Relaxed crystal structures

BaZr(PO4)2 (C2/m), relaxed in HSE06:
{"group": "C2/m", "cell": {"a": 8.658, "b": 5.316, "c": 7.924, "beta": 92.73}, "sites": [["Ba", "2a", 0, 0, 0], ["Zr", "2c", 0, 0, 0.5], ["P", "4i", 0.3587, 0, 0.7217], ["O", "4i", 0.2224, 0, 0.5913], ["O", "4i", 0.3109, 0, 0.902], ["O", "8j", 0.0424, 0.264, 0.3115]]}

Cs2BaP2O7 (R-3m), relaxed in HSE06:
{"group": "R-3m", "cell": {"a": 6.178, "c": 21.729}, "sites": [["Cs", "6c", 0, 0, 0.2169], ["Ba", "3a", 0, 0, 0], ["P", "6c", 0, 0, 0.4261], ["O", "3b", 0, 0, 0.5], ["O", "18h", 0.1372, 0.8628, 0.5918]]}

BaSr5O6 (Cmmm), relaxed in HSE06:
{"group": "Cmmm", "cell": {"a": 5.228, "b": 15.666, "c": 5.229}, "sites": [["Ba", "2a", 0, 0, 0], ["Sr", "2c", 0.5, 0, 0.5], ["Sr", "4i", 0, 0.3324, 0], ["Sr", "4j", 0, 0.1687, 0.5], ["O", "2b", 0.5, 0, 0], ["O", "2d", 0, 0, 0.5], ["O", "4i", 0, 0.1735, 0], ["O", "4j", 0, 0.3341, 0.5]]}

BaSr5O6 (P4/mmm), relaxed in HSE06:
{"group": "P4/mmm", "cell": {"a": 3.697, "c": 15.675}, "sites": [["Ba", "1a", 0, 0, 0], ["Sr", "2h", 0.5, 0.5, 0.1739], ["Sr", "2g", 0, 0, 0.337], ["Sr", "1d", 0.5, 0.5, 0.5], ["O", "1c", 0.5, 0.5, 0], ["O", "2g", 0, 0, 0.176], ["O", "2h", 0.5, 0.5, 0.3362], ["O", "1b", 0, 0, 0.5]]}

Rb2BaP2O7 (R-3m), relaxed in HSE06:
{"group": "R-3m", "cell": {"a": 6.018, "c": 22.227}, "sites": [["Rb", "6c", 0, 0, 0.2174], ["Ba", "3a", 0, 0, 0], ["P", "6c", 0, 0, 0.428], ["O", "3b", 0, 0, 0.5], ["O", "18h", 0.1407, 0.8593, 0.5894]]}

BaCa5O6 (C2/m), relaxed in HSE06:
{"group": "C2/m", "cell": {"a": 6.056, "b": 10.495, "c": 6.03, "beta": 109.57}, "sites": [["Ba", "2a", 0, 0, 0], ["Ca", "4g", 0, 0.3333, 0], ["Ca", "2d", 0, 0.5, 0.5], ["Ca", "4h", 0, 0.1704, 0.5], ["O", "4i", 0.733, 0, 0.2634], ["O", "8j", 0.2639, 0.1779, 0.2562]]}
